Relaxed structures: Fm-3m CaF2(110) on Cmcm AgCuS(010)

3 cells of CaF2(110) on 2 of AgCuS(010), with [1-10] along [100]; the film is strained by +2.5% and −0.3% in the plane and −1.1% along its normal. The learned potential PET-MAD placed the film on the substrate, for up to three pairs of terminations. DFT then relaxed up to 6 Å on each side of the interface, with the rest of the substrate held and the rest of the film rigid, and the same atoms of each slab alone.

The interface (28 Ag, 30 Ca, 28 Cu, 60 F and 28 S atoms), relaxed in r2SCAN+rVV10:
174
Lattice="3.9339 0 0 0 16.2248 0 0 0 56" pbc="T T F"
S 0.013 6.081 6.807
S 0.013 14.194 6.807
Cu 1.98 6.078 7.864
Cu 1.98 14.19 7.864
Ag 0.013 4.114 8.227
Ag 0.008 8.044 8.232
Ag 0.013 12.227 8.227
Ag 0.008 16.156 8.232
Cu 1.973 2.011 8.758
Cu 1.973 10.123 8.758
S 0.005 2.028 9.513
S 0.005 10.14 9.513
S 1.974 6.084 10.209
S 1.974 14.197 10.209
Cu 0.008 6.078 11.288
Cu 0.008 14.19 11.288
Ag 1.974 4.082 11.611
Ag 1.966 8.078 11.625
Ag 1.974 12.194 11.611
Ag 1.966 16.191 11.625
Cu 3.933 2.024 11.836
Cu 3.933 10.136 11.836
S 1.967 2.028 12.929
S 1.967 10.14 12.929
S 0 6.084 13.566
S 0 14.197 13.566
Cu 1.967 6.084 14.651
Cu 1.967 14.197 14.651
Ag 0 0 14.927
Ag 0 4.056 14.927
Ag 0 8.112 14.927
Ag 0 12.169 14.927
Cu 1.967 2.028 15.203
Cu 1.967 10.14 15.203
S 0 2.028 16.288
S 0 10.14 16.288
S 1.967 6.084 16.925
S 1.967 14.197 16.925
Cu 0 6.084 18.01
Cu 0 14.197 18.01
Ag 1.967 0 18.286
Ag 1.967 4.056 18.286
Ag 1.967 8.112 18.286
Ag 1.967 12.169 18.286
Cu 0 2.028 18.562
Cu 0 10.14 18.562
S 1.967 2.028 19.648
S 1.967 10.14 19.648
S 0 6.084 20.284
S 0 14.197 20.284
Cu 1.967 6.084 21.369
Cu 1.967 14.197 21.369
Ag 0 0 21.645
Ag 0 4.056 21.645
Ag 0 8.112 21.645
Ag 0 12.169 21.645
Cu 1.967 2.028 21.922
Cu 1.967 10.14 21.922
S 0 2.028 23.007
S 0 10.14 23.007
S 1.967 6.084 23.643
S 1.967 14.197 23.643
Cu 3.933 6.088 24.726
Cu 3.933 14.18 24.725
Ag 1.96 0.031 24.923
Ag 1.959 4.02 24.93
Ag 1.959 12.119 24.923
Ag 1.958 8.144 24.964
Cu 3.927 2.022 25.286
Cu 3.924 10.136 25.301
S 1.96 2.018 26.326
S 1.957 10.148 26.372
S 3.916 6.107 27.036
S 3.919 14.154 27.044
Cu 1.948 6.14 27.839
Cu 1.952 14.132 27.838
Ag 3.924 4.04 28.302
Ag 3.914 8.171 28.332
Ag 3.913 12.107 28.369
Ag 3.921 16.197 28.353
Cu 1.955 2.022 28.64
Cu 1.943 10.122 28.746
S 3.923 2.015 29.609
S 3.91 10.131 29.748
F 1.921 7.054 31.998
F 1.919 12.455 32.033
F 1.918 15.02 32.012
F 1.918 4.218 32.087
F 1.921 1.655 32.226
F 1.923 9.597 32.22
Ca 3.884 13.736 32.241
Ca 3.885 2.918 32.319
Ca 3.888 8.371 32.259
Ca 1.918 0.218 33.948
Ca 1.919 5.648 33.897
Ca 1.921 11.046 33.949
F 3.885 4.328 34.043
F 3.886 6.981 33.996
F 3.886 12.388 34.005
F 3.885 15.098 33.995
F 3.886 1.532 34.084
F 3.888 9.731 34.057
F 1.918 1.589 35.904
Ca 3.885 2.939 35.929
F 1.918 4.279 35.883
F 1.918 7.002 35.871
Ca 3.885 8.339 35.918
F 1.919 9.685 35.899
F 1.919 12.414 35.884
Ca 3.885 13.749 35.921
F 1.918 15.081 35.884
Ca 1.918 0.23 37.787
F 3.885 1.567 37.787
F 3.885 4.3 37.787
Ca 1.918 5.638 37.787
F 3.885 6.976 37.787
F 3.885 9.709 37.787
Ca 1.918 11.046 37.787
F 3.885 12.384 37.787
F 3.885 15.117 37.787
F 1.918 1.596 39.684
Ca 3.885 2.934 39.684
F 1.918 4.272 39.684
F 1.918 7.005 39.684
Ca 3.885 8.342 39.684
F 1.918 9.68 39.684
F 1.918 12.413 39.684
Ca 3.885 13.751 39.684
F 1.918 15.088 39.684
Ca 1.918 0.23 41.582
F 3.885 1.567 41.582
F 3.885 4.3 41.581
Ca 1.918 5.638 41.582
F 3.885 6.976 41.582
F 3.885 9.709 41.581
Ca 1.918 11.046 41.582
F 3.885 12.384 41.582
F 3.885 15.117 41.581
F 1.918 1.596 43.479
Ca 3.885 2.934 43.479
F 1.918 4.272 43.479
F 1.918 7.005 43.479
Ca 3.885 8.342 43.479
F 1.918 9.68 43.479
F 1.918 12.413 43.479
Ca 3.885 13.751 43.479
F 1.918 15.088 43.479
Ca 1.918 0.23 45.35
Ca 1.918 5.638 45.35
Ca 1.918 11.046 45.35
F 3.886 1.571 45.388
F 3.886 4.295 45.389
F 3.886 6.98 45.388
F 3.886 9.704 45.389
F 3.886 12.388 45.388
F 3.886 15.112 45.389
F 1.922 1.605 47.247
F 1.921 4.263 47.247
F 1.922 7.013 47.247
F 1.921 9.671 47.247
F 1.922 12.421 47.247
F 1.921 15.079 47.247
Ca 3.887 2.933 47.352
Ca 3.887 8.341 47.352
Ca 3.887 13.75 47.352
Ca 1.92 0.228 49.003
Ca 1.92 5.637 49.003
Ca 1.92 11.045 49.003
F 3.887 1.5 49.178
F 3.887 4.362 49.186
F 3.887 6.909 49.178
F 3.887 9.771 49.186
F 3.887 12.317 49.178
F 3.887 15.179 49.186

The strained slab of Fm-3m CaF2(110) alone (30 Ca and 60 F atoms), relaxed in r2SCAN+rVV10:
90
Lattice="3.9339 0 0 0 16.2248 0 0 0 30.24" pbc="T T F"
F 1.914 1.656 6.591
F 1.914 4.21 6.592
F 1.914 7.064 6.591
F 1.914 9.618 6.592
F 1.914 12.473 6.591
F 1.914 15.027 6.592
Ca 3.881 2.933 6.747
Ca 3.881 8.342 6.747
Ca 3.881 13.75 6.747
Ca 1.914 0.23 8.413
Ca 1.914 5.638 8.413
Ca 1.914 11.046 8.413
F 3.881 1.563 8.509
F 3.881 4.305 8.509
F 3.881 6.971 8.509
F 3.881 9.713 8.509
F 3.881 12.379 8.509
F 3.881 15.122 8.509
F 1.913 1.593 10.373
Ca 3.88 2.934 10.406
F 1.913 4.274 10.373
F 1.913 7.002 10.373
Ca 3.88 8.342 10.406
F 1.913 9.682 10.373
F 1.913 12.41 10.373
Ca 3.88 13.75 10.406
F 1.913 15.091 10.373
Ca 1.913 0.23 12.274
F 3.88 1.567 12.274
F 3.88 4.3 12.273
Ca 1.913 5.638 12.274
F 3.88 6.976 12.274
F 3.88 9.709 12.273
Ca 1.913 11.046 12.274
F 3.88 12.384 12.274
F 3.88 15.117 12.273
F 1.913 1.596 14.171
Ca 3.88 2.934 14.171
F 1.913 4.271 14.171
F 1.913 7.004 14.171
Ca 3.88 8.342 14.171
F 1.913 9.68 14.171
F 1.913 12.413 14.171
Ca 3.88 13.75 14.171
F 1.913 15.088 14.171
Ca 1.913 0.23 16.068
F 3.88 1.567 16.069
F 3.88 4.3 16.068
Ca 1.913 5.638 16.068
F 3.88 6.976 16.069
F 3.88 9.709 16.068
Ca 1.913 11.046 16.068
F 3.88 12.384 16.069
F 3.88 15.117 16.068
F 1.913 1.596 17.966
Ca 3.88 2.934 17.966
F 1.913 4.271 17.966
F 1.913 7.004 17.966
Ca 3.88 8.342 17.966
F 1.913 9.68 17.966
F 1.913 12.413 17.966
Ca 3.88 13.75 17.966
F 1.913 15.088 17.966
Ca 1.913 0.23 19.837
Ca 1.913 5.638 19.837
Ca 1.913 11.046 19.837
F 3.881 1.571 19.874
F 3.881 4.295 19.875
F 3.881 6.979 19.874
F 3.881 9.703 19.875
F 3.881 12.388 19.874
F 3.881 15.112 19.875
F 1.917 1.605 21.734
F 1.916 4.262 21.734
F 1.917 7.013 21.734
F 1.916 9.671 21.734
F 1.917 12.421 21.734
F 1.916 15.079 21.734
Ca 3.882 2.933 21.839
Ca 3.882 8.341 21.839
Ca 3.882 13.75 21.839
Ca 1.915 0.228 23.49
Ca 1.915 5.636 23.49
Ca 1.915 11.045 23.49
F 3.882 1.5 23.665
F 3.882 4.362 23.673
F 3.882 6.908 23.665
F 3.882 9.771 23.673
F 3.882 12.317 23.665
F 3.882 15.179 23.673
